Relaxed structures: Cmcm Y3Ge4(001) on I4/mmm HfH2(101)

5 cells of Y3Ge4(001) on 12 of HfH2(101), with [010] along [10-1]; the film is strained by +3.8% and +1.8% in the plane and −1.8% along its normal. The learned potential PET-MAD placed the film on the substrate, for up to three pairs of terminations. DFT then relaxed up to 6 Å on each side of the interface, with the rest of the substrate held and the rest of the film rigid, and the same atoms of each slab alone.

The interface (40 Ge, 96 H, 48 Hf and 30 Y atoms), relaxed in r2SCAN+rVV10:
214
Lattice="-9.3626 5.8513 0 -0.804 -11.7026 0 0 0 38.4" pbc="T T F"
H -4.496 -7.361 7.362
H -1.241 -7.361 7.362
H -9.177 -4.435 7.362
H -5.922 -4.435 7.362
H -2.667 -4.435 7.362
H -7.349 -1.51 7.362
H -4.094 -1.51 7.362
H -0.839 -1.51 7.362
H -8.775 1.416 7.362
H -5.52 1.416 7.362
H -2.265 1.416 7.362
H -6.947 4.342 7.362
Hf -1.414 -9.292 8.173
Hf -6.096 -6.366 8.173
Hf -2.841 -6.366 8.173
Hf -7.522 -3.441 8.173
Hf -4.267 -3.441 8.173
Hf -1.012 -3.441 8.173
Hf -8.949 -0.515 8.173
Hf -5.694 -0.515 8.173
Hf -2.439 -0.515 8.173
Hf -7.12 2.411 8.173
Hf -3.865 2.41 8.173
Hf -8.547 5.336 8.173
H -3.06 -8.266 8.859
H -7.742 -5.34 8.859
H -4.487 -5.34 8.859
H -1.232 -5.34 8.859
H -9.168 -2.415 8.859
H -5.913 -2.415 8.859
H -2.658 -2.415 8.859
H -7.34 0.511 8.859
H -4.085 0.511 8.859
H -0.83 0.511 8.859
H -8.766 3.437 8.859
H -5.511 3.437 8.859
H -1.645 -9.146 10.19
H -6.327 -6.221 10.19
H -3.072 -6.221 10.19
H -7.753 -3.295 10.19
H -4.498 -3.295 10.19
H -1.244 -3.295 10.19
H -9.18 -0.37 10.19
H -5.925 -0.369 10.19
H -2.67 -0.369 10.19
H -7.351 2.556 10.19
H -4.096 2.556 10.19
H -8.778 5.482 10.19
Hf -3.275 -8.129 10.926
Hf -7.956 -5.203 10.926
Hf -4.701 -5.203 10.926
Hf -1.446 -5.203 10.926
Hf -9.382 -2.277 10.926
Hf -6.128 -2.277 10.926
Hf -2.873 -2.277 10.926
Hf -7.554 0.648 10.926
Hf -4.299 0.648 10.926
Hf -1.044 0.648 10.926
Hf -8.98 3.574 10.926
Hf -5.725 3.574 10.926
H -4.897 -7.113 11.595
H -1.643 -7.113 11.595
H -9.579 -4.187 11.595
H -6.324 -4.187 11.595
H -3.069 -4.187 11.595
H -7.75 -1.261 11.595
H -4.495 -1.261 11.595
H -1.241 -1.261 11.595
H -9.177 1.664 11.595
H -5.922 1.664 11.595
H -2.667 1.664 11.595
H -7.348 4.59 11.595
H -3.45 -8.012 12.944
H -8.163 -5.06 12.948
H -4.883 -5.056 12.946
H -1.636 -5.082 12.949
H -6.316 -2.153 12.95
H -7.76 0.756 12.947
H -4.477 0.761 12.945
H -9.195 3.705 12.947
H -6.737 -7.993 12.952
H -9.568 -2.18 12.97
H -3.037 -2.145 12.97
H -1.213 0.758 12.981
Hf -3.663 -9.914 13.623
Hf -5.088 -6.972 13.578
Hf -1.834 -6.978 13.62
Hf -8.415 -6.943 13.597
Hf -6.558 -4.039 13.618
Hf -3.239 -4.043 13.642
Hf -7.951 -1.165 13.64
Hf -4.697 -1.142 13.621
Hf -9.408 1.817 13.618
Hf -6.127 1.78 13.579
Hf -9.755 -4.08 13.723
Hf -1.412 -1.141 13.723
H -6.712 -5.986 14.237
H -7.725 2.809 14.235
H -5.286 -8.899 14.267
H -2.006 -8.914 14.338
H -3.442 -5.973 14.318
H -4.864 -3.057 14.295
H -9.547 -0.135 14.291
H -6.304 -0.137 14.318
H -3.032 -0.137 14.339
H -9.987 -5.96 14.447
H -8.141 -3.04 14.432
H -1.638 -3.047 14.432
H -3.722 -9.876 15.621
H -5.165 -6.937 15.645
H -1.884 -6.871 15.621
H -4.814 -1.142 15.623
H -6.193 1.837 15.647
H -8.605 -6.819 15.71
H -6.727 -4 15.657
H -3.311 -4.03 15.703
H -7.992 -1.105 15.705
H -9.515 1.958 15.656
H -9.825 -4.004 15.782
H -1.509 -1.11 15.781
Hf -6.865 -5.955 16.227
Hf -7.815 2.942 16.223
H -6.931 -7.867 16.252
Hf -5.024 -3.118 16.309
Hf -9.558 0.042 16.305
Hf -4.518 2.822 16.332
Hf -2.116 -8.759 16.377
Hf -3.529 -5.945 16.383
Hf -6.369 -0.07 16.386
Hf -3.216 -0.098 16.38
Hf -8.215 -2.96 16.673
Hf -1.741 -3.013 16.67
Hf -10.11 -5.879 16.77
H -5.238 -5.046 16.795
H -7.923 1.08 16.789
H -3.472 -2.046 16.94
H -9.842 -1.82 16.943
H -2.427 -10.68 16.955
H -3.703 -7.894 17.195
H -1.806 -5.062 17.156
H -8.255 -4.967 17.233
H -6.405 -1.999 17.157
H -4.694 0.941 17.199
H -9.313 3.755 17.233
Ge -6.628 -8.042 18.577
Ge -0.841 -9.393 18.735
Ge -4.103 -4.479 18.748
Ge -2.085 -0.965 18.735
Ge -7.931 -0.186 18.751
Y -3.778 -9.828 19.179
Y -1.541 -6.337 19.185
Y -5.135 -1.673 19.19
Y -7.214 -5.197 19.314
Y -8.647 2.914 19.313
Ge -0.847 -11.67 19.811
Ge -2.158 -3.287 19.791
Ge -8.152 -2.456 19.802
Ge -3.594 -7.488 20.979
Ge -5.009 0.689 20.971
Y -0.772 -9.31 21.813
Y -4.277 -4.584 21.837
Y -2.13 -1.072 21.816
Y -7.912 0.011 21.835
Y -6.475 -8.152 21.88
Ge -3.788 -9.826 22.129
Ge -1.572 -6.297 22.105
Ge -5.188 -1.652 22.103
Ge -8.665 2.958 22.147
Ge -7.245 -5.178 22.151
Y -3.356 -7.643 24.053
Y -9.134 -6.473 24.053
Ge -5.909 -6.071 24.054
Y -1.162 -4.132 24.053
Y -6.94 -2.962 24.053
Ge -3.715 -2.561 24.054
Ge -9.493 -1.39 24.054
Y -4.746 0.549 24.053
Ge -1.521 0.95 24.054
Ge -7.299 2.121 24.054
Ge -3.74 -9.832 26.027
Ge -1.546 -6.322 26.027
Ge -7.324 -5.151 26.027
Ge -5.13 -1.64 26.027
Ge -8.714 3.041 26.027
Y -0.686 -9.312 26.171
Y -6.464 -8.141 26.171
Y -4.27 -4.63 26.171
Y -2.076 -1.12 26.171
Y -7.854 0.051 26.171
Ge -3.814 -7.355 27.555
Ge -9.592 -6.184 27.555
Ge -1.62 -3.844 27.555
Ge -7.398 -2.674 27.555
Ge -5.204 0.837 27.555
Y -3.396 -10.061 28.951
Ge -6.107 -8.372 29.042
Y -1.202 -6.55 28.951
Y -6.98 -5.38 28.951
Ge -3.912 -4.862 29.042
Ge -9.691 -3.691 29.042
Y -4.786 -1.869 28.951
Ge -1.718 -1.351 29.042
Ge -7.497 -0.18 29.042
Y -8.37 2.812 28.951
Y -4.383 -7.005 30.978
Y -10.161 -5.835 30.978
Y -2.189 -3.494 30.978
Y -7.967 -2.324 30.978
Y -5.773 1.187 30.978
Ge -1.604 -8.744 31.097
Ge -7.382 -7.573 31.097
Ge -5.188 -4.063 31.097
Ge -2.994 -0.552 31.097
Ge -8.772 0.618 31.097

The strained slab of Cmcm Y3Ge4(001) alone (40 Ge and 30 Y atoms), relaxed in r2SCAN+rVV10:
70
Lattice="-9.3626 5.8513 0 -0.804 -11.7026 0 0 0 25.6" pbc="T T F"
Ge -6.398 -8.198 6.68
Ge -4.201 -4.689 6.681
Ge -9.981 -3.518 6.68
Ge -2.008 -1.179 6.681
Ge -7.789 -0.007 6.68
Y -3.543 -9.977 7.166
Y -1.349 -6.465 7.165
Y -7.127 -5.295 7.166
Y -4.932 -1.785 7.166
Y -8.518 2.897 7.165
Ge -4.331 -7.045 7.761
Ge -10.109 -5.873 7.761
Ge -2.135 -3.533 7.764
Ge -7.915 -2.362 7.759
Ge -5.722 1.149 7.756
Y -0.698 -9.325 9.755
Y -6.476 -8.155 9.755
Y -4.282 -4.644 9.756
Y -2.088 -1.133 9.756
Y -7.866 0.037 9.755
Ge -3.703 -9.864 10.003
Ge -1.509 -6.353 10.003
Ge -7.287 -5.183 10.003
Ge -5.093 -1.672 10.003
Ge -8.677 3.009 10.003
Y -3.333 -7.662 11.884
Y -9.111 -6.492 11.884
Ge -5.886 -6.091 11.885
Y -1.139 -4.152 11.884
Y -6.917 -2.981 11.884
Ge -3.692 -2.58 11.885
Ge -9.47 -1.41 11.885
Y -4.723 0.529 11.884
Ge -1.498 0.931 11.885
Ge -7.276 2.101 11.885
Ge -3.717 -9.852 13.858
Ge -1.523 -6.341 13.858
Ge -7.301 -5.171 13.858
Ge -5.107 -1.66 13.858
Ge -8.691 3.021 13.858
Y -0.663 -9.331 14.002
Y -6.441 -8.161 14.002
Y -4.247 -4.65 14.002
Y -2.053 -1.139 14.002
Y -7.831 0.031 14.002
Ge -3.791 -7.374 15.386
Ge -9.569 -6.204 15.386
Ge -1.597 -3.864 15.386
Ge -7.375 -2.693 15.386
Ge -5.181 0.817 15.386
Y -3.372 -10.08 16.782
Y -1.178 -6.57 16.782
Y -6.957 -5.399 16.782
Y -4.762 -1.889 16.782
Y -8.347 2.792 16.782
Ge -6.083 -8.392 16.872
Ge -3.889 -4.881 16.872
Ge -9.668 -3.711 16.872
Ge -1.695 -1.37 16.872
Ge -7.474 -0.2 16.872
Y -4.36 -7.025 18.809
Y -10.138 -5.854 18.809
Y -2.166 -3.514 18.809
Y -7.944 -2.343 18.809
Y -5.75 1.167 18.809
Ge -1.58 -8.763 18.928
Ge -7.359 -7.593 18.928
Ge -5.165 -4.082 18.928
Ge -2.97 -0.572 18.928
Ge -8.749 0.599 18.928

The interface (40 Ge, 96 H, 48 Hf and 30 Y atoms), relaxed in r2SCAN+rVV10:
214
Lattice="-9.3626 5.8513 0 -0.804 -11.7026 0 0 0 38.4" pbc="T T F"
H -4.496 -7.361 7.609
H -1.241 -7.361 7.609
H -9.177 -4.435 7.609
H -5.922 -4.435 7.609
H -2.667 -4.435 7.609
H -7.349 -1.51 7.609
H -4.094 -1.51 7.609
H -0.839 -1.51 7.609
H -8.775 1.416 7.609
H -5.52 1.416 7.609
H -2.265 1.416 7.609
H -6.947 4.342 7.609
Hf -1.414 -9.292 8.42
Hf -6.096 -6.366 8.42
Hf -2.841 -6.366 8.42
Hf -7.522 -3.441 8.42
Hf -4.267 -3.441 8.42
Hf -1.012 -3.441 8.42
Hf -8.949 -0.515 8.42
Hf -5.694 -0.515 8.42
Hf -2.439 -0.515 8.42
Hf -7.12 2.411 8.42
Hf -3.865 2.41 8.42
Hf -8.547 5.336 8.42
H -3.06 -8.266 9.106
H -7.742 -5.34 9.106
H -4.487 -5.34 9.106
H -1.232 -5.34 9.106
H -9.168 -2.415 9.106
H -5.913 -2.415 9.106
H -2.658 -2.415 9.106
H -7.34 0.511 9.106
H -4.085 0.511 9.106
H -0.83 0.511 9.106
H -8.766 3.437 9.106
H -5.511 3.437 9.106
H -1.645 -9.146 10.437
H -6.327 -6.221 10.437
H -3.072 -6.221 10.437
H -7.753 -3.295 10.437
H -4.498 -3.295 10.437
H -1.244 -3.295 10.437
H -9.18 -0.37 10.437
H -5.925 -0.369 10.437
H -2.67 -0.369 10.437
H -7.351 2.556 10.437
H -4.096 2.556 10.437
H -8.778 5.482 10.437
Hf -3.275 -8.129 11.173
Hf -7.956 -5.203 11.173
Hf -4.701 -5.203 11.173
Hf -1.446 -5.203 11.173
Hf -9.382 -2.277 11.173
Hf -6.128 -2.277 11.173
Hf -2.873 -2.277 11.173
Hf -7.554 0.648 11.173
Hf -4.299 0.648 11.173
Hf -1.044 0.648 11.173
Hf -8.98 3.574 11.173
Hf -5.725 3.574 11.173
H -4.897 -7.113 11.842
H -1.643 -7.113 11.842
H -9.579 -4.187 11.842
H -6.324 -4.187 11.842
H -3.069 -4.187 11.842
H -7.75 -1.261 11.842
H -4.495 -1.261 11.842
H -1.241 -1.261 11.842
H -9.177 1.664 11.842
H -5.922 1.664 11.842
H -2.667 1.664 11.842
H -7.348 4.59 11.842
H -2.038 -10.903 13.195
H -6.686 -8.024 13.216
H -3.462 -7.995 13.197
H -8.136 -5.077 13.19
H -4.897 -5.096 13.212
H -1.633 -5.082 13.192
H -6.319 -2.153 13.194
H -3.081 -2.157 13.195
H -9.556 -2.133 13.211
H -7.708 0.759 13.216
H -4.487 0.776 13.191
H -9.157 3.694 13.184
Hf -8.334 -6.981 13.843
Hf -1.446 -1.122 13.809
Hf -9.367 1.785 13.843
Hf -3.705 -9.878 13.862
Hf -5.063 -7.005 13.948
Hf -1.865 -6.966 13.877
Hf -3.273 -4.076 13.874
Hf -9.757 -4.039 13.873
Hf -6.543 -4.035 13.877
Hf -7.911 -1.145 13.947
Hf -4.73 -1.104 13.865
Hf -6.067 1.765 13.957
H -2.013 -8.897 14.524
H -9.952 -5.979 14.52
H -6.682 -5.987 14.544
H -4.873 -3.053 14.526
H -1.611 -3.05 14.518
H -9.532 -0.134 14.545
H -3.047 -0.119 14.496
H -7.69 2.781 14.521
H -5.277 -8.893 14.684
H -3.449 -5.961 14.663
H -8.142 -3.051 14.662
H -6.307 -0.124 14.683
H -8.394 -6.931 15.834
H -1.501 -1.08 15.809
H -9.431 1.821 15.836
H -1.99 -6.916 15.914
H -9.843 -4.026 15.907
H -3.316 -3.994 15.905
H -6.638 -3.931 15.912
H -4.858 -0.975 15.93
H -3.065 1.896 15.931
H -5.097 -6.931 15.988
H -7.985 -1.138 15.988
H -6.091 1.788 16.002
Hf -2.179 -8.877 16.537
Hf -4.953 -2.902 16.538
Hf -3.125 -0.058 16.505
Hf -7.78 2.846 16.535
Hf -6.778 -5.866 16.568
Hf -1.628 -2.968 16.577
Hf -9.673 -0.092 16.573
Hf -9.225 5.707 16.581
H -3.257 -1.946 16.758
H -1.487 0.885 16.756
Hf -3.49 -5.859 16.873
Hf -8.246 -3.051 16.871
Hf -5.328 -8.818 17.006
H -6.979 -7.778 17.034
Hf -6.388 -0.096 17.002
H -8.043 0.926 17.031
H -0.562 -7.904 17.059
H -5.122 -4.783 17.052
H -9.323 3.805 17.092
H -8.383 -5.058 17.332
H -1.747 -4.855 17.323
H -3.519 -7.822 17.536
H -6.489 -2.163 17.54
H -4.569 0.84 17.544
Ge -1.401 -10.344 18.801
Ge -3.298 -2.964 18.794
Ge -5.521 -6.272 18.894
Ge -8.742 -1.036 18.9
Ge -6.726 2.196 18.916
Ge -1.439 -1.124 19.015
Y -8.373 -6.628 19.654
Y -0.315 -4.155 19.661
Y -3.838 0.398 19.704
Y -2.289 -7.8 19.767
Y -5.969 -3.255 19.759
Ge -5.472 -8.48 19.911
Ge -3.385 -5.159 19.877
Ge -8.829 -3.436 19.873
Ge -6.741 -0.103 19.911
Y -1.423 -10.885 21.819
Y -2.804 -2.682 21.815
Ge -5.326 -1.13 21.849
Ge -8.952 3.597 21.841
Ge -3.923 -9.293 21.851
Ge -1.727 -5.729 21.856
Ge -7.58 -4.648 21.855
Y -5.077 -6.212 21.959
Y -8.604 -1.446 21.963
Y -6.454 2.033 21.987
Ge -5.382 -8.395 23.808
Ge -3.188 -4.885 23.808
Ge -8.966 -3.714 23.808
Ge -0.994 -1.374 23.808
Ge -6.772 -0.203 23.808
Y -2.328 -7.875 23.952
Y -8.106 -6.704 23.952
Y -5.912 -3.193 23.952
Y -3.718 0.317 23.952
Y -9.496 1.488 23.952
Ge -1.843 -10.606 25.317
Ge -5.427 -5.925 25.317
Ge -3.233 -2.414 25.317
Ge -9.012 -1.244 25.317
Ge -6.818 2.267 25.317
Y -4.991 -8.645 26.707
Y -2.796 -5.134 26.707
Y -8.575 -3.964 26.707
Y -0.602 -1.623 26.707
Y -6.381 -0.453 26.707
Ge -1.919 -8.125 26.822
Ge -7.698 -6.955 26.822
Ge -5.504 -3.444 26.822
Ge -3.31 0.066 26.822
Ge -9.088 1.237 26.822
Y -2.378 -10.28 28.835
Ge -3.388 -7.203 28.834
Ge -9.167 -6.033 28.834
Y -5.963 -5.599 28.835
Ge -1.194 -3.693 28.834
Ge -6.973 -2.522 28.834
Y -3.769 -2.088 28.835
Y -9.547 -0.918 28.835
Ge -4.778 0.988 28.834
Y -7.353 2.593 28.835
Y -4.914 -8.693 30.829
Y -2.72 -5.182 30.829
Y -8.498 -4.012 30.829
Y -0.526 -1.671 30.829
Y -6.304 -0.501 30.829
Ge -2.021 -8.066 30.855
Ge -7.8 -6.896 30.855
Ge -5.606 -3.385 30.855
Ge -3.412 0.126 30.855
Ge -9.19 1.296 30.855

The strained slab of Cmcm Y3Ge4(001) alone (40 Ge and 30 Y atoms), relaxed in r2SCAN+rVV10:
70
Lattice="-9.3626 5.8513 0 -0.804 -11.7026 0 0 0 25.6" pbc="T T F"
Ge -1.284 -10.96 6.667
Ge -4.869 -6.279 6.667
Ge -2.674 -2.768 6.667
Ge -8.453 -1.598 6.667
Ge -6.259 1.913 6.667
Y -2.244 -7.918 7.792
Y -8.022 -6.747 7.792
Y -5.828 -3.237 7.792
Y -3.634 0.274 7.792
Y -9.412 1.444 7.792
Ge -5.38 -8.4 7.969
Ge -3.185 -4.889 7.969
Ge -8.964 -3.719 7.969
Ge -0.991 -1.378 7.969
Ge -6.77 -0.208 7.969
Ge -3.921 -9.309 9.846
Ge -1.727 -5.798 9.846
Ge -7.506 -4.628 9.846
Ge -5.311 -1.117 9.846
Ge -8.896 3.564 9.846
Y -1.39 -10.891 9.993
Y -4.974 -6.21 9.993
Y -2.78 -2.7 9.993
Y -8.558 -1.529 9.993
Y -6.364 1.981 9.993
Ge -5.356 -8.406 11.886
Ge -3.162 -4.895 11.886
Ge -8.94 -3.725 11.886
Ge -0.968 -1.384 11.886
Ge -6.746 -0.214 11.886
Y -2.302 -7.885 12.03
Y -8.08 -6.715 12.03
Y -5.886 -3.204 12.03
Y -3.692 0.307 12.03
Y -9.47 1.477 12.03
Ge -1.818 -10.617 13.395
Ge -5.402 -5.936 13.395
Ge -3.208 -2.425 13.395
Ge -8.986 -1.255 13.395
Ge -6.792 2.256 13.395
Y -4.965 -8.655 14.785
Y -2.771 -5.144 14.785
Y -8.549 -3.974 14.785
Y -0.577 -1.634 14.785
Y -6.355 -0.463 14.785
Ge -1.894 -8.136 14.9
Ge -7.672 -6.966 14.9
Ge -5.478 -3.455 14.9
Ge -3.284 0.056 14.9
Ge -9.062 1.226 14.9
Y -2.353 -10.291 16.913
Ge -3.363 -7.214 16.912
Ge -9.141 -6.044 16.912
Y -5.937 -5.61 16.913
Ge -1.169 -3.703 16.912
Ge -6.947 -2.533 16.912
Y -3.743 -2.099 16.913
Y -9.521 -0.929 16.913
Ge -4.753 0.978 16.912
Y -7.327 2.582 16.913
Y -4.888 -8.703 18.907
Ge -1.996 -8.076 18.933
Ge -7.774 -6.906 18.933
Y -2.694 -5.193 18.907
Y -8.473 -4.022 18.907
Ge -5.58 -3.395 18.933
Y -0.5 -1.682 18.907
Y -6.278 -0.511 18.907
Ge -3.386 0.115 18.933
Ge -9.164 1.286 18.933

The interface (40 Ge, 96 H, 48 Hf and 30 Y atoms), relaxed in r2SCAN+rVV10:
214
Lattice="-9.3626 5.8513 0 -0.804 -11.7026 0 0 0 38.4" pbc="T T F"
H -4.496 -7.361 7.208
H -1.241 -7.361 7.208
H -9.177 -4.435 7.208
H -5.922 -4.435 7.208
H -2.667 -4.435 7.208
H -7.349 -1.51 7.208
H -4.094 -1.51 7.208
H -0.839 -1.51 7.208
H -8.775 1.416 7.208
H -5.52 1.416 7.208
H -2.265 1.416 7.208
H -6.947 4.342 7.208
Hf -1.414 -9.292 8.019
Hf -6.096 -6.366 8.019
Hf -2.841 -6.366 8.019
Hf -7.522 -3.441 8.019
Hf -4.267 -3.441 8.019
Hf -1.012 -3.441 8.019
Hf -8.949 -0.515 8.019
Hf -5.694 -0.515 8.019
Hf -2.439 -0.515 8.019
Hf -7.12 2.411 8.019
Hf -3.865 2.41 8.019
Hf -8.547 5.336 8.019
H -3.06 -8.266 8.705
H -7.742 -5.34 8.705
H -4.487 -5.34 8.705
H -1.232 -5.34 8.705
H -9.168 -2.415 8.705
H -5.913 -2.415 8.705
H -2.658 -2.415 8.705
H -7.34 0.511 8.705
H -4.085 0.511 8.705
H -0.83 0.511 8.705
H -8.766 3.437 8.705
H -5.511 3.437 8.705
H -1.645 -9.146 10.036
H -6.327 -6.221 10.036
H -3.072 -6.221 10.036
H -7.753 -3.295 10.036
H -4.498 -3.295 10.036
H -1.244 -3.295 10.036
H -9.18 -0.37 10.036
H -5.925 -0.369 10.036
H -2.67 -0.369 10.036
H -7.351 2.556 10.036
H -4.096 2.556 10.036
H -8.778 5.482 10.036
Hf -3.275 -8.129 10.772
Hf -7.956 -5.203 10.772
Hf -4.701 -5.203 10.772
Hf -1.446 -5.203 10.772
Hf -9.382 -2.277 10.772
Hf -6.128 -2.277 10.772
Hf -2.873 -2.277 10.772
Hf -7.554 0.648 10.772
Hf -4.299 0.648 10.772
Hf -1.044 0.648 10.772
Hf -8.98 3.574 10.772
Hf -5.725 3.574 10.772
H -4.897 -7.113 11.441
H -1.643 -7.113 11.441
H -9.579 -4.187 11.441
H -6.324 -4.187 11.441
H -3.069 -4.187 11.441
H -7.75 -1.261 11.441
H -4.495 -1.261 11.441
H -1.241 -1.261 11.441
H -9.177 1.664 11.441
H -5.922 1.664 11.441
H -2.667 1.664 11.441
H -7.348 4.59 11.441
H -2.031 -10.928 12.807
H -3.473 -8.001 12.807
H -8.133 -5.085 12.811
H -4.884 -5.072 12.796
H -1.634 -5.091 12.802
H -9.572 -2.165 12.805
H -6.301 -2.16 12.806
H -3.051 -2.146 12.801
H -7.745 0.755 12.799
H -4.48 0.776 12.802
H -9.156 3.686 12.806
H -5.919 3.688 12.795
Hf -3.665 -9.894 13.478
Hf -5.12 -6.969 13.461
Hf -1.851 -7 13.477
Hf -9.777 -4.058 13.499
Hf -6.503 -4.063 13.498
Hf -3.264 -4.048 13.472
Hf -7.949 -1.148 13.482
Hf -4.678 -1.123 13.48
Hf -1.426 -1.128 13.481
Hf -9.373 1.772 13.478
Hf -6.131 1.787 13.469
Hf -7.531 4.703 13.494
H -5.284 -8.899 14.153
H -2.018 -8.909 14.217
H -9.938 -5.985 14.209
H -6.709 -5.975 14.2
H -3.454 -5.977 14.151
H -8.116 -3.068 14.211
H -1.6 -3.054 14.188
H -4.856 -3.037 14.186
H -9.56 -0.156 14.167
H -6.295 -0.141 14.186
H -3.022 -0.115 14.167
H -7.734 2.776 14.185
H -3.719 -9.793 15.497
H -1.966 -6.995 15.502
H -5.196 -6.914 15.494
H -9.868 -3.999 15.513
H -3.326 -3.977 15.495
H -8.028 -1.111 15.492
H -1.491 -1.065 15.494
H -4.683 -1.01 15.548
H -9.473 1.733 15.549
H -6.213 1.82 15.492
H -6.533 -3.992 15.579
H -7.601 4.711 15.576
Hf -5.365 -8.833 16.194
Hf -10.01 -5.932 16.243
Hf -3.544 -5.919 16.192
Hf -1.672 -3.015 16.235
Hf -9.714 -0.227 16.246
Hf -6.359 -0.084 16.231
Hf -3.028 0.062 16.249
Hf -6.775 -5.921 16.293
Hf -8.191 -3.016 16.252
Hf -4.852 -2.888 16.275
Hf -7.859 2.721 16.269
Hf -2.15 -8.834 16.356
H -1.875 -4.923 16.713
H -4.732 0.932 16.729
H -9.397 3.854 16.746
H -3.767 -7.806 16.781
H -8.399 -4.914 16.829
H -6.551 -2.004 16.75
H -5.08 -4.864 16.893
H -6.182 3.795 16.888
H -3.137 -1.875 16.973
H -8.022 0.738 16.962
H -2.094 -10.757 17.067
H -9.76 -2.18 17.073
Ge -1.944 -6.496 18.612
Ge -3.298 1.72 18.605
Ge -5.5 -1.851 18.857
Ge -9.046 2.899 18.86
Ge -7.589 -5.385 18.966
Y -4.636 -4.769 19.005
Y -2.362 -1.326 19.037
Y -8.154 -0.16 19.031
Y -6.048 3.397 19.001
Y -0.822 -9.603 19.092
Y -3.541 -7.92 20.835
Y -1.417 -4.386 20.928
Y -4.972 0.323 20.922
Ge -1.75 0.742 20.942
Ge -7.579 1.921 20.949
Ge -6.135 -6.29 20.976
Y -7.182 -3.192 21.012
Ge -3.982 -2.744 20.952
Ge -9.731 -1.607 20.95
Y -8.581 4.992 21.012
Ge -1.822 -6.581 22.905
Ge -7.56 -5.406 22.944
Ge -5.365 -1.847 22.933
Ge -3.183 1.655 22.904
Ge -8.992 2.767 22.931
Y -0.945 -9.538 23.061
Y -4.504 -4.871 23.066
Y -2.329 -1.341 23.062
Y -8.117 -0.186 23.065
Y -5.899 3.312 23.064
Ge -4.015 -7.628 24.422
Ge -1.821 -4.118 24.422
Ge -7.6 -2.948 24.422
Ge -5.405 0.563 24.422
Ge -8.99 5.244 24.422
Y -1.347 -6.835 25.801
Y -7.126 -5.665 25.801
Y -4.932 -2.154 25.801
Y -2.738 1.357 25.801
Y -8.516 2.527 25.801
Ge -4.076 -5.144 25.942
Ge -9.855 -3.973 25.942
Ge -1.882 -1.633 25.942
Ge -7.66 -0.463 25.942
Ge -5.466 3.048 25.942
Y -4.473 -7.331 27.843
Y -2.278 -3.821 27.843
Y -8.057 -2.65 27.843
Y -0.084 -0.31 27.843
Y -5.863 0.86 27.843
Ge -1.972 -8.89 27.973
Ge -5.556 -4.209 27.973
Ge -3.362 -0.698 27.973
Ge -9.14 0.472 27.973
Ge -6.946 3.983 27.973
Ge -4.06 -5.145 29.847
Ge -9.838 -3.974 29.847
Ge -1.866 -1.634 29.847
Ge -7.644 -0.464 29.847
Ge -5.45 3.047 29.847
Y -1.401 -6.809 30.049
Y -7.18 -5.639 30.049
Y -4.986 -2.128 30.049
Y -2.792 1.383 30.049
Y -8.57 2.553 30.049
Ge -4.591 -7.257 31.164
Ge -2.397 -3.746 31.164
Ge -8.176 -2.576 31.164
Ge -0.203 -0.235 31.164
Ge -5.981 0.935 31.164

The strained slab of Cmcm Y3Ge4(001) alone (40 Ge and 30 Y atoms), relaxed in r2SCAN+rVV10:
70
Lattice="-9.3626 5.8513 0 -0.804 -11.7026 0 0 0 25.6" pbc="T T F"
Y -0.893 -9.563 6.701
Ge -1.611 -6.68 6.658
Ge -7.39 -5.509 6.658
Y -4.477 -4.882 6.701
Ge -5.196 -1.999 6.658
Y -2.283 -1.371 6.701
Y -8.061 -0.201 6.701
Ge -3.002 1.512 6.658
Ge -8.78 2.682 6.658
Y -5.867 3.31 6.701
Y -3.464 -7.964 8.699
Ge -6.041 -6.351 8.671
Y -1.27 -4.453 8.699
Y -7.049 -3.283 8.699
Ge -3.847 -2.84 8.671
Ge -9.625 -1.67 8.671
Y -4.855 0.228 8.699
Ge -1.653 0.671 8.671
Ge -7.431 1.841 8.671
Y -8.439 4.909 8.699
Ge -1.716 -6.604 10.701
Ge -7.495 -5.433 10.701
Ge -5.301 -1.922 10.701
Ge -3.106 1.588 10.701
Ge -8.885 2.759 10.701
Y -0.864 -9.59 10.835
Y -4.449 -4.909 10.835
Y -2.254 -1.398 10.835
Y -8.033 -0.228 10.835
Y -5.839 3.283 10.835
Ge -3.954 -7.659 12.191
Ge -1.76 -4.149 12.191
Ge -7.538 -2.978 12.191
Ge -5.344 0.533 12.191
Ge -8.928 5.214 12.191
Y -1.286 -6.865 13.569
Y -7.064 -5.695 13.569
Y -4.87 -2.184 13.569
Y -2.676 1.326 13.569
Y -8.455 2.496 13.569
Ge -4.015 -5.174 13.711
Ge -9.793 -4.004 13.711
Ge -1.821 -1.664 13.711
Ge -7.599 -0.493 13.711
Ge -5.405 3.018 13.711
Y -4.411 -7.362 15.612
Y -2.217 -3.851 15.612
Y -7.995 -2.681 15.612
Y -0.023 -0.34 15.612
Y -5.801 0.83 15.612
Ge -1.91 -8.92 15.742
Ge -5.495 -4.239 15.742
Ge -3.3 -0.729 15.742
Ge -9.079 0.442 15.742
Ge -6.885 3.952 15.742
Ge -3.998 -5.175 17.616
Ge -9.777 -4.005 17.616
Ge -1.804 -1.665 17.616
Ge -7.583 -0.494 17.616
Ge -5.389 3.016 17.616
Y -1.34 -6.84 17.817
Y -7.118 -5.67 17.817
Y -4.924 -2.159 17.817
Y -2.73 1.352 17.817
Y -8.509 2.522 17.817
Ge -4.53 -7.288 18.932
Ge -2.336 -3.777 18.932
Ge -8.114 -2.607 18.932
Ge -0.142 -0.266 18.932
Ge -5.92 0.904 18.932
